Relaxed point defects in SrKSiTe3 (Cmcm)

Each is one defect in a periodic cell, named by the atoms that it adds and removes. Nearby atoms may have rearranged, and its site needn't be the most stable one. Unless it was free, the lattice is the bulk crystal's, which may come from another functional.

Te in place of one K atom (K11Si12Sr12Te37, charge -3), loosely relaxed in r2SCAN:
72
Lattice="-13.4234 0 0 -6.7117 11.7866 0 0 0 -17.8654" pbc="T T T"
Sr -4.478 7.843 -17.811
Sr -11.196 4.023 -17.51
Si -13.498 7.938 -16.819
Si -0.017 0.011 -16.731
Si -6.679 4.084 -16.74
Te -13.747 5.543 -16.196
Te -2.018 1.35 -16.051
Te -6.751 1.642 -15.96
Te -4.451 5.065 -15.993
Te -11.423 9.115 -16.044
Te -15.504 9.225 -15.976
Te -11.32 1.091 -15.913
Te -6.806 9.408 -15.908
Te -8.769 5.221 -15.667
K -4.325 2.444 -13.409
K -9.277 2.662 -13.404
Te -11.241 5.484 -13.423
K -15.313 6.658 -13.406
K -9.22 8.169 -13.406
K -17.869 10.357 -13.407
Te -8.767 5.225 -11.137
Te -11.322 1.102 -10.896
Te -6.746 1.649 -10.855
Te -6.804 9.416 -10.907
Te -2.02 1.353 -10.771
Te -4.463 5.087 -10.822
Te -11.422 9.133 -10.779
Te -15.499 9.229 -10.841
Te -13.722 5.55 -10.628
Si -0.019 0.018 -10.083
Si -6.681 4.09 -10.073
Si -13.489 7.947 -10.001
Sr -11.19 4.024 -9.277
Sr -4.479 7.858 -8.997
Sr -4.489 0.073 -8.937
Sr -8.988 7.822 -8.94
Sr -8.912 0.095 -8.848
Sr -2.27 3.944 -8.629
Si -13.389 0.012 -7.737
Si -6.676 3.986 -7.734
Si -13.468 7.943 -7.666
Te -8.872 2.911 -7.031
Te -11.423 6.615 -6.974
Te -18.063 10.538 -6.96
Te -8.769 10.613 -6.962
Te -13.247 2.403 -6.928
Te -6.688 6.392 -6.9
Te -4.72 2.653 -6.773
Te -15.561 6.793 -6.834
Te -13.379 10.335 -6.824
K -10.89 1.355 -4.472
K -2.22 1.382 -4.472
K -4.375 5.338 -4.474
K -9.106 5.37 -4.469
K -10.993 9.201 -4.469
K -15.826 9.35 -4.475
Te -4.725 2.639 -2.186
Te -15.564 6.788 -2.121
Te -13.38 10.328 -2.125
Te -13.237 2.392 -2.02
Te -6.685 6.382 -2.047
Te -11.425 6.6 -1.972
Te -18.062 10.527 -1.987
Te -8.77 10.608 -1.987
Te -8.886 2.91 -1.907
Si -13.469 7.934 -1.289
Si -13.385 0.003 -1.212
Si -6.679 3.973 -1.214
Sr -2.271 3.931 -0.339
Sr -8.914 0.088 -0.102
Sr -4.493 0.066 -0.01
Sr -8.987 7.812 -0.013

Te in place of one K atom (K11Si12Sr12Te37, charge -2, atomic moments summing to 0.6 μB), relaxed in r2SCAN:
72
Lattice="-13.4234 0 0 -6.7117 11.7866 0 0 0 -17.8654" pbc="T T T"
Sr -17.886 7.874 -17.74
Sr -11.217 4.09 -17.268
Si -13.545 8.03 -16.774
Si -6.484 3.992 -16.742
Si -20.124 11.777 -16.731
Te -1.956 1.393 -16.08
Te -13.939 5.644 -16.084
Te -4.307 5.011 -16.005
Te -11.415 9.112 -16.03
Te -11.272 1.017 -15.909
Te -6.68 1.594 -15.936
Te -8.462 5.261 -15.867
Te -15.511 9.351 -15.926
Te -6.871 9.395 -15.901
Te -11.411 5.245 -14.185
K -4.207 2.365 -13.442
K -9.194 2.72 -13.441
K -9.303 7.925 -13.44
K -17.97 10.394 -13.382
K -15.656 6.716 -13.344
Te -11.328 1.134 -10.87
Te -6.769 1.616 -10.912
Te -4.569 5.101 -10.864
Te -8.716 5.259 -10.896
Te -6.856 9.431 -10.874
Te -2.022 1.363 -10.786
Te -13.612 5.535 -10.79
Te -11.398 9.073 -10.81
Te -15.497 9.223 -10.827
Si -0.028 0.037 -10.065
Si -6.696 4.002 -10.083
Si -13.48 7.912 -10.032
Sr -11.235 3.99 -9.109
Sr -4.487 0.049 -8.981
Sr -4.516 7.9 -8.991
Sr -8.931 0.079 -8.82
Sr -9.015 7.895 -8.823
Sr -15.675 3.98 -8.727
Si -13.412 0.036 -7.717
Si -6.726 3.997 -7.734
Si -13.467 7.922 -7.691
Te -8.869 2.893 -6.984
Te -13.296 2.422 -6.89
Te -4.74 2.691 -6.887
Te -6.692 6.384 -6.898
Te -11.45 6.599 -6.922
Te -15.576 6.788 -6.886
Te -13.364 10.312 -6.858
Te -18.093 10.556 -6.93
Te -8.806 10.672 -6.924
K -4.356 5.324 -4.479
K -15.796 9.338 -4.479
K -10.884 1.36 -4.435
K -2.208 1.42 -4.429
K -9.094 5.395 -4.41
K -11.009 9.169 -4.43
Te -4.757 2.625 -2.179
Te -15.592 6.824 -2.086
Te -13.354 10.329 -2.112
Te -13.159 2.396 -1.987
Te -6.614 6.399 -2.021
Te -18.037 10.498 -1.991
Te -8.744 10.639 -2.009
Te -11.484 6.55 -1.896
Te -8.909 3.003 -1.814
Si -6.665 3.995 -1.212
Si -13.49 7.95 -1.248
Si -20.052 11.784 -1.21
Sr -15.634 3.916 -0.416
Sr -8.896 0.125 -0.143
Sr -8.995 7.845 -0.087
Sr -4.44 0.051 -0.001

Te in place of one Sr atom (K12Si12Sr11Te37, charge +2), relaxed in r2SCAN:
72
Lattice="-13.4234 0 0 -6.7117 11.7866 0 0 0 -17.8654" pbc="T T T"
Sr -11.051 11.773 -17.856
Sr -4.542 7.725 -17.844
Sr -8.934 7.845 -17.807
Si -6.783 3.818 -16.684
Si -13.431 7.973 -16.701
Si -20.053 11.738 -16.709
Te -11.16 1.146 -16.056
Te -6.848 1.365 -15.96
Te -15.533 9.256 -16.01
Te -1.87 1.281 -15.865
Te -4.67 4.915 -15.878
Te -8.804 5.079 -15.891
Te -11.356 9.109 -15.872
Te -13.549 5.605 -15.849
Te -6.658 9.387 -15.841
K -4.296 2.502 -13.26
K -9.067 2.582 -13.299
K -15.87 6.461 -13.263
K -11.061 6.512 -13.323
K -17.735 10.434 -13.29
K -9.057 10.429 -13.312
Te -11.363 1.222 -10.912
Te -2.052 1.211 -10.879
Te -6.714 1.532 -10.928
Te -8.775 5.147 -10.893
Te -4.658 5.125 -10.886
Te -13.42 5.465 -10.93
Te -15.489 9.064 -10.902
Te -11.369 9.076 -10.901
Te -6.694 9.393 -10.928
Si -6.724 3.919 -10.099
Si -13.423 7.852 -10.11
Si -20.122 11.779 -10.107
Sr -15.652 3.928 -8.921
Sr -11.186 3.924 -8.932
Sr -4.48 7.84 -8.921
Sr -8.945 7.863 -8.941
Sr -15.663 11.779 -8.934
Sr -11.192 11.78 -8.927
Si -13.414 0.002 -7.755
Si -13.435 7.856 -7.758
Si -6.714 3.921 -7.747
Te -8.773 2.702 -6.952
Te -4.651 2.706 -6.965
Te -15.485 6.633 -6.958
Te -11.367 6.646 -6.983
Te -18.076 10.557 -6.957
Te -8.765 10.574 -6.974
Te -13.417 2.385 -6.928
Te -6.727 6.307 -6.923
Te -13.431 10.241 -6.927
K -11.036 1.339 -4.573
K -9.177 5.302 -4.603
K -15.787 9.204 -4.563
K -11.008 9.251 -4.602
K -2.365 1.354 -4.547
K -4.374 5.257 -4.525
Te -13.382 2.389 -2.036
Te -4.662 2.644 -1.975
Te -6.865 6.141 -2.007
Te -15.52 6.696 -1.97
Te -11.384 6.835 -1.976
Te -8.595 10.49 -2.007
Te -13.548 10.395 -1.897
Te -8.854 2.504 -1.818
Te -17.882 10.633 -1.831
Si -13.352 0.036 -1.173
Si -13.495 7.946 -1.167
Si -6.733 3.785 -1.148
Sr -15.648 3.927 -0.06
Sr -11.269 4.056 -0.01
Te -15.681 11.771 -0.003

Te in place of one Sr atom (K12Si12Sr11Te37, charge -2), loosely relaxed in r2SCAN:
72
Lattice="-13.4234 0 0 -6.7117 11.7866 0 0 0 -17.8654" pbc="T T T"
Sr -11.025 3.547 -17.752
Sr -2.236 3.787 -17.758
Si -13.411 7.72 -16.759
Si -6.632 4.004 -16.743
Si -7.167 11.684 -16.747
Te -2.689 0.907 -16.085
Te -11.322 8.975 -16.069
Te -8.688 5.252 -15.983
Te -15.323 9.09 -15.962
Te -9.812 1.068 -15.935
Te -6.576 1.646 -15.868
Te -13.325 5.329 -15.899
Te -4.602 5.268 -15.916
Te -6.798 9.33 -15.938
Te -12.529 1.509 -15.388
K -10.986 6.514 -13.554
K -15.653 6.578 -13.56
K -17.677 10.539 -13.645
K -4.21 2.684 -13.474
K -9.097 10.381 -13.491
K -8.731 2.845 -13.366
Te -13.324 5.485 -10.987
Te -6.609 9.431 -10.981
Te -11.278 1.243 -10.939
Te -2.013 1.188 -10.919
Te -6.56 1.589 -10.929
Te -4.558 5.199 -10.92
Te -15.418 9.075 -10.93
Te -11.281 9.073 -10.912
Te -8.682 5.206 -10.85
Si -13.335 0.024 -10.143
Si -6.603 3.975 -10.106
Si -13.356 7.863 -10.138
Sr -8.845 0.029 -8.995
Sr -15.562 3.937 -8.993
Sr -11.116 3.924 -8.95
Sr -17.822 7.889 -8.943
Sr -8.843 7.907 -8.94
Sr -11.119 11.766 -8.907
Si -13.351 0.027 -7.792
Si -6.623 3.954 -7.762
Si -13.36 7.861 -7.789
Te -8.683 2.728 -6.993
Te -4.545 2.739 -7.01
Te -15.412 6.623 -7.002
Te -11.279 6.644 -7.031
Te -17.969 10.642 -7.016
Te -8.682 10.585 -6.965
Te -13.362 2.401 -6.937
Te -6.631 6.333 -6.92
Te -13.401 10.227 -6.935
K -2.381 1.358 -4.437
K -4.27 5.199 -4.43
K -8.97 5.269 -4.393
K -11.064 8.996 -4.413
K -16.075 9.057 -4.377
K -10.991 1.376 -4.312
Te -13.566 9.909 -2.264
Te -6.561 6.385 -2.052
Te -8.978 10.584 -2.057
Te -13.493 2.365 -1.985
Te -8.63 2.705 -2.048
Te -4.597 2.715 -1.988
Te -11.369 6.323 -1.981
Te -15.525 6.407 -1.944
Te -18.168 10.66 -1.904
Si -13.42 7.626 -1.258
Si -6.658 3.974 -1.242
Si -6.872 11.745 -1.224
Sr -11.716 11.633 -0.267
Sr -8.957 7.805 -0.184
Sr -17.76 8.004 -0.014

Te in place of one Sr atom (K12Si12Sr11Te37, charge +1, atomic moments summing to 0.6 μB), relaxed in r2SCAN:
72
Lattice="-13.4234 0 0 -6.7117 11.7866 0 0 0 -17.8654" pbc="T T T"
Te -15.887 11.757 -17.861
Sr -8.903 7.863 -17.84
Sr -11.179 11.766 -17.848
Sr -4.437 7.766 -17.716
Si -6.799 3.843 -16.774
Si -6.692 11.752 -16.703
Si -13.405 7.825 -16.594
Te -11.251 1.199 -16.069
Te -6.941 1.4 -16.037
Te -1.971 1.237 -15.862
Te -4.688 4.901 -15.883
Te -8.805 5.109 -15.939
Te -13.384 5.408 -15.853
Te -11.321 9.052 -15.869
Te -6.667 9.411 -15.814
Te -15.458 8.974 -15.734
K -9.056 2.601 -13.363
K -11.035 6.488 -13.355
K -4.362 2.471 -13.329
K -15.798 6.386 -13.329
K -17.689 10.426 -13.331
K -9.071 10.41 -13.343
Te -11.363 1.22 -10.913
Te -2.059 1.206 -10.888
Te -6.724 1.531 -10.93
Te -8.774 5.144 -10.895
Te -4.648 5.123 -10.901
Te -13.407 5.465 -10.919
Te -15.486 9.055 -10.885
Te -11.362 9.069 -10.894
Te -6.685 9.396 -10.935
Si -6.714 3.922 -10.111
Si -13.42 7.851 -10.101
Si -20.126 11.78 -10.109
Sr -15.649 3.924 -8.929
Sr -11.186 3.926 -8.928
Sr -4.472 7.841 -8.926
Sr -8.935 7.861 -8.94
Sr -15.667 11.785 -8.933
Sr -11.195 11.777 -8.931
Si -6.709 3.922 -7.761
Si -13.426 7.853 -7.751
Si -20.127 11.782 -7.756
Te -8.773 2.718 -6.972
Te -4.647 2.706 -6.977
Te -15.481 6.631 -6.957
Te -11.354 6.654 -6.969
Te -18.069 10.561 -6.954
Te -8.771 10.572 -6.973
Te -13.418 2.378 -6.929
Te -6.704 6.308 -6.94
Te -13.443 10.242 -6.929
K -10.996 1.363 -4.537
K -2.388 1.368 -4.52
K -4.346 5.252 -4.491
K -9.091 5.387 -4.533
K -15.776 9.177 -4.496
K -11.068 9.284 -4.54
Te -13.396 2.378 -2.055
Te -8.782 2.809 -2.112
Te -4.638 2.679 -1.974
Te -6.667 6.336 -1.985
Te -11.395 6.856 -1.977
Te -8.695 10.541 -2.001
Te -15.513 6.664 -1.92
Te -13.657 10.359 -1.801
Te -17.974 10.593 -1.82
Si -13.418 0.035 -1.172
Si -6.71 3.921 -1.249
Si -13.505 7.917 -1.073
Sr -11.169 4.024 -0.14
Sr -15.632 3.908 -0.028

Te in place of one Sr atom (K12Si12Sr11Te37, charge -1, atomic moments summing to 0.6 μB), loosely relaxed in r2SCAN:
72
Lattice="-13.4234 0 0 -6.7117 11.7866 0 0 0 -17.8654" pbc="T T T"
Sr -2.261 3.86 -17.756
Sr -17.783 7.975 -17.847
Si -6.705 3.982 -16.76
Si -13.377 7.728 -16.758
Si -7.135 11.717 -16.688
Te -9.735 0.869 -16.366
Te -2.592 0.999 -15.978
Te -8.804 5.122 -15.968
Te -11.3 8.981 -16.025
Te -15.319 9.054 -15.956
Te -6.671 1.597 -15.883
Te -4.682 5.221 -15.888
Te -13.302 5.335 -15.92
Te -6.801 9.365 -15.881
Te -12.342 1.567 -15.472
K -17.663 10.502 -13.626
K -10.999 6.524 -13.495
K -15.647 6.555 -13.525
K -8.967 2.649 -13.381
K -4.291 2.67 -13.399
K -9.121 10.381 -13.414
Te -13.349 5.481 -10.981
Te -6.606 9.415 -10.986
Te -11.273 1.211 -10.931
Te -2.001 1.194 -10.921
Te -6.61 1.574 -10.946
Te -8.7 5.163 -10.912
Te -4.569 5.199 -10.921
Te -15.421 9.084 -10.93
Te -11.291 9.07 -10.907
Si -13.341 0.002 -10.14
Si -6.621 3.966 -10.13
Si -13.366 7.861 -10.135
Sr -8.852 0.02 -8.961
Sr -15.579 3.94 -8.981
Sr -11.126 3.923 -8.963
Sr -8.844 7.875 -8.964
Sr -17.816 7.888 -8.938
Sr -11.126 11.77 -8.928
Si -13.352 0.018 -7.785
Si -6.641 3.949 -7.782
Si -13.363 7.856 -7.786
Te -8.703 2.738 -6.998
Te -4.567 2.732 -7.021
Te -15.414 6.627 -6.986
Te -11.28 6.642 -7.035
Te -17.982 10.625 -6.981
Te -8.689 10.57 -6.984
Te -13.374 2.395 -6.944
Te -6.621 6.329 -6.94
Te -13.388 10.227 -6.935
K -2.423 1.312 -4.468
K -8.973 5.313 -4.452
K -11.046 9.055 -4.452
K -11.027 1.394 -4.359
K -4.27 5.204 -4.442
K -15.963 9.109 -4.394
Te -13.514 9.987 -2.213
Te -8.628 2.728 -2.136
Te -13.57 2.388 -2.004
Te -4.592 2.712 -1.951
Te -11.35 6.402 -2.015
Te -6.573 6.385 -2.02
Te -8.836 10.527 -2.025
Te -15.517 6.478 -1.941
Te -17.98 10.875 -1.606
Si -6.673 3.962 -1.258
Si -13.4 7.683 -1.255
Si -0.12 0.019 -1.155
Sr -11.57 11.622 -0.225
Sr -11.076 3.617 -0.066
Sr -8.954 7.768 -0.121

Te in place of one Si atom (K12Si11Sr12Te37, charge +2), relaxed in r2SCAN:
72
Lattice="-13.4234 0 0 -6.7117 11.7866 0 0 0 -17.8654" pbc="T T T"
Si -6.7 3.904 -16.685
Si -13.426 7.865 -16.733
Te -20.118 11.769 -16.709
Te -8.78 5.096 -15.87
Te -4.65 5.116 -15.855
Te -13.416 5.48 -15.901
Te -15.502 9.071 -15.946
Te -11.354 9.066 -15.937
Te -11.188 1.338 -15.828
Te -2.232 1.275 -15.843
Te -6.676 1.535 -15.809
Te -6.714 9.207 -15.698
K -15.762 6.514 -13.338
K -11.068 6.505 -13.333
K -8.994 2.637 -13.204
K -4.384 2.637 -13.208
K -17.627 10.409 -13.245
K -9.21 10.414 -13.241
Te -11.36 1.215 -10.898
Te -2.062 1.215 -10.888
Te -6.7 1.559 -10.878
Te -8.768 5.183 -10.873
Te -4.653 5.183 -10.878
Te -13.417 5.452 -10.941
Te -15.479 9.058 -10.865
Te -11.368 9.058 -10.873
Te -6.705 9.41 -10.938
Si -13.421 0.002 -10.099
Si -6.709 3.961 -10.085
Si -13.422 7.828 -10.096
Sr -8.946 0.004 -8.919
Sr -15.654 3.933 -8.934
Sr -11.192 3.924 -8.933
Sr -8.938 7.871 -8.909
Sr -4.484 7.863 -8.904
Sr -11.186 11.778 -8.912
Si -13.424 0.005 -7.739
Si -6.712 3.959 -7.739
Si -13.424 7.836 -7.75
Te -8.768 2.728 -6.971
Te -4.653 2.726 -6.976
Te -15.483 6.622 -6.961
Te -11.362 6.619 -6.97
Te -13.428 2.386 -6.905
Te -6.717 6.337 -6.9
Te -13.432 10.229 -6.942
Te -18.075 10.577 -6.946
Te -8.768 10.574 -6.935
K -10.953 1.385 -4.587
K -2.483 1.391 -4.586
K -15.785 9.175 -4.586
K -11.087 9.175 -4.589
K -9.092 5.291 -4.537
K -4.349 5.281 -4.534
Te -13.433 2.39 -2.064
Te -13.443 10.238 -2.081
Te -8.775 2.716 -1.966
Te -4.636 2.715 -1.96
Te -6.717 6.295 -1.996
Te -15.486 6.652 -2.026
Te -11.369 6.665 -2.031
Te -8.796 10.539 -1.983
Te -18.035 10.55 -1.957
Si -6.71 11.764 -1.583
Si -6.708 3.914 -1.171
Si -13.433 7.867 -1.216
Sr -11.168 4.014 -0.067
Sr -11.288 11.763 -0.053
Sr -8.837 0.009 -0.025
Sr -15.689 4.014 -0.034
Sr -8.983 7.767 -0.019
Sr -4.446 7.756 -0.016

Te in place of one Si atom (K12Si11Sr12Te37, charge -2), relaxed in r2SCAN:
72
Lattice="-13.4234 0 0 -6.7117 11.7866 0 0 0 -17.8654" pbc="T T T"
Sr -11.226 3.725 -17.762
Sr -2.221 3.734 -17.79
Sr -8.825 7.878 -17.776
Sr -4.554 7.876 -17.795
Si -6.716 3.898 -16.733
Si -13.419 7.78 -16.734
Te -13.4 1.107 -16.343
Te -8.777 5.11 -15.968
Te -4.655 5.111 -15.976
Te -11.378 9.021 -15.966
Te -15.435 9.069 -15.992
Te -10.478 1.222 -15.876
Te -2.915 1.257 -15.867
Te -6.715 1.509 -15.91
Te -13.444 5.413 -15.848
Te -6.676 9.005 -15.785
K -17.912 10.484 -13.669
K -8.888 10.497 -13.698
K -10.982 6.532 -13.52
K -15.884 6.567 -13.538
K -8.911 2.706 -13.377
K -4.513 2.71 -13.381
Te -13.425 5.494 -10.967
Te -11.357 1.197 -10.895
Te -2.074 1.19 -10.889
Te -6.708 1.561 -10.871
Te -8.779 5.171 -10.85
Te -4.656 5.177 -10.86
Te -15.498 9.071 -10.898
Te -11.354 9.068 -10.907
Te -6.702 9.413 -10.925
Si -0.001 -0.001 -10.092
Si -6.714 3.955 -10.069
Si -13.424 7.87 -10.11
Sr -15.646 3.927 -8.954
Sr -11.214 3.918 -8.945
Sr -8.937 7.883 -8.931
Sr -4.486 7.873 -8.919
Sr -15.654 11.777 -8.924
Sr -11.198 11.762 -8.922
Si -13.425 7.853 -7.758
Si -0.005 0.007 -7.743
Si -6.715 3.936 -7.725
Te -8.787 2.717 -6.966
Te -4.64 2.715 -6.972
Te -15.492 6.636 -6.969
Te -11.351 6.641 -6.976
Te -13.438 2.387 -6.91
Te -6.719 6.318 -6.891
Te -13.43 10.22 -6.889
Te -18.069 10.582 -6.948
Te -8.782 10.577 -6.944
K -11.05 1.311 -4.405
K -2.395 1.31 -4.398
K -9.115 5.24 -4.419
K -4.321 5.213 -4.412
K -15.945 9.103 -4.375
K -10.889 9.093 -4.374
Te -13.428 2.51 -2.188
Te -13.41 10.034 -2.195
Te -6.707 6.297 -2.075
Te -8.78 2.706 -2.045
Te -4.687 2.664 -2.036
Te -15.521 6.516 -1.939
Te -11.295 6.519 -1.923
Te -18.131 10.694 -1.805
Te -8.711 10.702 -1.784
Si -6.722 3.914 -1.227
Si -13.41 7.682 -1.223
Si -13.415 0.269 -0.986
Sr -15.468 11.704 -0.198
Sr -11.364 11.674 -0.139

Te in place of one Si atom (K12Si11Sr12Te37, charge -1, atomic moments summing to 0.5 μB), relaxed in r2SCAN:
72
Lattice="-13.4234 0 0 -6.7117 11.7866 0 0 0 -17.8654" pbc="T T T"
Sr -4.51 7.873 -17.86
Sr -11.148 3.784 -17.754
Sr -2.296 3.789 -17.773
Sr -8.88 7.873 -17.846
Si -6.714 3.945 -16.722
Si -13.42 7.758 -16.741
Te -13.404 0.707 -16.333
Te -15.442 9.045 -16
Te -11.383 9.011 -15.979
Te -10.526 1.212 -15.861
Te -2.872 1.223 -15.865
Te -6.709 1.557 -15.919
Te -8.747 5.194 -15.921
Te -4.679 5.197 -15.929
Te -13.438 5.387 -15.854
Te -6.687 9.205 -15.823
K -9.039 10.463 -13.551
K -15.824 6.543 -13.476
K -11.025 6.513 -13.469
K -17.774 10.46 -13.54
K -8.926 2.708 -13.35
K -4.479 2.705 -13.358
Te -13.425 5.488 -10.96
Te -11.358 1.201 -10.899
Te -2.072 1.197 -10.892
Te -6.705 1.56 -10.878
Te -8.777 5.175 -10.852
Te -4.657 5.179 -10.862
Te -15.497 9.073 -10.896
Te -11.355 9.073 -10.905
Te -6.703 9.414 -10.936
Si 0 0.001 -10.097
Si -6.713 3.953 -10.071
Si -13.424 7.867 -10.114
Sr -15.65 3.924 -8.951
Sr -11.207 3.914 -8.944
Sr -8.935 7.884 -8.928
Sr -4.488 7.874 -8.918
Sr -15.654 11.783 -8.922
Sr -11.195 11.768 -8.919
Si -13.425 7.852 -7.762
Si -0.003 0.004 -7.746
Si -6.714 3.939 -7.726
Te -8.782 2.716 -6.964
Te -4.643 2.712 -6.971
Te -15.488 6.63 -6.977
Te -11.356 6.631 -6.986
Te -13.436 2.386 -6.914
Te -6.716 6.323 -6.896
Te -13.429 10.221 -6.898
Te -18.069 10.585 -6.948
Te -8.779 10.58 -6.942
K -4.332 5.232 -4.453
K -9.104 5.253 -4.457
K -2.384 1.347 -4.424
K -11.063 1.354 -4.429
K -15.91 9.114 -4.445
K -10.941 9.107 -4.444
Te -13.418 10.043 -2.181
Te -6.705 6.318 -2.064
Te -13.429 2.474 -2.044
Te -8.77 2.728 -2.034
Te -4.684 2.689 -2.027
Te -15.514 6.512 -1.963
Te -11.31 6.516 -1.945
Te -18.109 10.661 -1.871
Te -8.731 10.662 -1.863
Si -6.717 3.938 -1.215
Si -13.416 7.689 -1.228
Si -13.418 0.158 -1.052
Sr -15.475 11.719 -0.187
Sr -11.359 11.685 -0.147

One K vacancy (K31Si32Sr32Te96, charge -1), relaxed in r2SCAN:
191
Lattice="-13.4234 -15.7154 0 13.4234 -15.7154 0 -13.4234 0 17.8654" pbc="T T T"
Sr -2.215 -27.479 0.002
Sr 2.253 -27.475 0.025
Sr 4.462 -23.561 0.008
Sr -8.94 -15.703 0.004
Sr -4.5 -15.703 0.017
Sr 4.478 -15.725 0.013
Sr 2.232 -11.787 -0.001
Sr -4.487 -7.86 0.001
Sr 4.484 -7.851 0.002
Sr -2.23 -3.924 0.004
Sr 2.231 -3.926 0.002
Si 0.005 -23.578 1.159
Si -6.709 -19.641 1.176
Si 6.709 -19.644 1.177
Si -13.424 -15.709 1.173
Si -0.003 -15.707 1.176
Si -6.727 -11.762 1.17
Si 6.717 -11.781 1.178
Si 0.001 -7.851 1.179
Te -2.075 -22.359 1.936
Te 2.038 -22.326 1.909
Te -2.069 -30.213 1.959
Te -4.647 -26.281 1.97
Te 0.017 -25.954 1.97
Te -6.711 -22.026 2.004
Te 4.636 -18.454 1.969
Te -8.774 -18.426 1.963
Te -4.645 -18.429 1.967
Te 8.773 -18.42 1.96
Te 0.003 -18.09 1.999
Te -11.356 -14.504 1.959
Te -2.066 -14.491 1.966
Te 2.063 -14.497 1.969
Te 6.715 -14.168 2.006
Te -6.745 -14.148 2.016
Te -4.633 -10.573 1.951
Te 4.646 -10.57 1.963
Te -8.746 -10.523 1.975
Te 0.004 -10.237 2.008
Te -2.066 -6.641 1.967
Te 2.067 -6.638 1.969
Te -6.702 -6.313 1.997
Te 0.003 -2.379 2.006
K -4.318 -28.833 4.463
K -2.208 -24.909 4.465
K 4.231 -21.262 4.465
K -9.087 -20.991 4.47
K -4.31 -21.02 4.466
K -2.38 -17.068 4.469
K 2.393 -17.097 4.467
K -11.02 -17.034 4.464
K -4.368 -13.124 4.463
K 4.333 -13.141 4.469
K -9.242 -12.944 4.468
K -2.397 -9.215 4.468
K 2.384 -9.207 4.464
K -4.353 -5.275 4.464
K -2.381 -1.347 4.47
Te -6.711 -22.025 6.929
Te -13.419 -18.093 6.926
Te 0.002 -18.089 6.934
Te 6.714 -14.168 6.926
Te -6.742 -14.145 6.918
Te 0.002 -10.236 6.925
Te -6.702 -6.313 6.936
Te -8.779 -26.281 6.969
Te -4.646 -26.287 6.963
Te -11.354 -22.358 6.969
Te -2.075 -22.358 6.997
Te 2.04 -22.327 7.025
Te 4.636 -18.451 6.963
Te -8.778 -18.421 6.966
Te -4.647 -18.434 6.968
Te -15.493 -14.492 6.976
Te -11.358 -14.504 6.974
Te -2.067 -14.487 6.962
Te 2.065 -14.501 6.969
Te -4.637 -10.575 6.981
Te -8.754 -10.523 6.96
Te -13.407 -10.241 6.962
Te -2.066 -6.636 6.961
Te -4.65 -2.709 6.975
Si -6.709 -27.496 7.754
Si 0.006 -23.579 7.773
Si -6.715 -19.64 7.756
Si -13.426 -15.707 7.759
Si -0.006 -15.705 7.757
Si -6.733 -11.76 7.764
Si -0.002 -7.85 7.753
Si -6.717 -3.929 7.756
Sr -8.937 -23.566 8.933
Sr -4.485 -23.579 8.939
Sr -15.652 -19.638 8.93
Sr -11.193 -19.642 8.929
Sr -2.228 -19.637 8.938
Sr -17.906 -15.708 8.936
Sr -8.94 -15.7 8.929
Sr -4.5 -15.705 8.913
Sr 4.48 -15.725 8.924
Sr -15.638 -11.762 8.935
Sr -11.174 -11.761 8.908
Sr -2.23 -11.778 8.937
Sr 2.23 -11.788 8.932
Sr -4.487 -7.86 8.93
Sr -8.964 -7.844 8.926
Sr 2.221 -19.645 8.955
Si -6.71 -27.504 10.106
Si -13.421 -23.569 10.105
Si -6.71 -19.641 10.108
Si -13.419 -15.711 10.11
Si -0.003 -15.705 10.11
Si -6.703 -11.78 10.112
Si -13.436 -7.852 10.123
Si -6.71 -3.925 10.108
Te -8.775 -28.72 10.891
Te -6.72 -25.119 10.939
Te -11.355 -24.785 10.892
Te -13.423 -21.183 10.934
Te -8.778 -20.852 10.895
Te -4.649 -20.855 10.901
Te -20.137 -17.254 10.94
Te -6.716 -17.256 10.936
Te -15.486 -16.923 10.899
Te -11.354 -16.931 10.896
Te -2.076 -16.909 10.89
Te 2.062 -16.914 10.906
Te -13.413 -13.328 10.935
Te -0.002 -13.321 10.943
Te -18.064 -12.994 10.895
Te -8.775 -12.99 10.898
Te -4.642 -13.005 10.904
Te -6.717 -9.393 10.944
Te -15.504 -9.064 10.926
Te -11.369 -9.071 10.917
Te -2.064 -9.062 10.893
Te -8.769 -5.135 10.909
Te -4.641 -5.138 10.895
Te -0.018 -21.179 10.965
K -11.038 -30.065 13.409
K -9.09 -26.15 13.409
K -15.812 -22.216 13.389
K -11.043 -22.215 13.398
K -2.388 -22.217 13.411
K -17.754 -18.283 13.403
K -9.093 -18.289 13.402
K -4.331 -18.284 13.393
K -15.796 -14.353 13.392
K -11.037 -14.354 13.389
K -2.374 -14.355 13.409
K -17.762 -10.428 13.4
K -9.091 -10.431 13.392
K -4.339 -10.428 13.394
K -11.044 -6.5 13.394
K -9.093 -2.571 13.399
Te -13.44 -21.183 15.832
Te -13.411 -29.042 15.866
Te -6.715 -25.108 15.853
Te -15.503 -24.783 15.871
Te -11.363 -24.782 15.881
Te -18.074 -20.853 15.896
Te -8.765 -20.857 15.886
Te -4.641 -20.852 15.902
Te -20.139 -17.255 15.861
Te -6.714 -17.254 15.859
Te -15.499 -16.91 15.908
Te -11.361 -16.916 15.895
Te -2.061 -16.928 15.897
Te -13.42 -13.321 15.855
Te -22.197 -12.998 15.897
Te -18.066 -13 15.895
Te -8.776 -13.008 15.906
Te -4.643 -12.993 15.903
Te -6.721 -9.404 15.858
Te -15.487 -9.064 15.906
Te -11.356 -9.068 15.903
Te -13.422 -5.468 15.865
Te -8.779 -5.14 15.9
Te -11.354 -1.213 15.902
Si -13.435 -23.571 16.674
Si -20.136 -19.641 16.689
Si -6.71 -19.641 16.689
Si -13.426 -15.705 16.688
Si 0.003 -15.711 16.687
Si -20.13 -11.78 16.686
Si -6.713 -11.788 16.691
Si -13.422 -7.854 16.693
Sr -11.201 -19.648 17.842
Sr -17.908 -23.578 17.856
Sr -15.652 -19.636 17.86
Sr -4.481 -15.708 17.859
Sr -15.651 -11.779 17.863
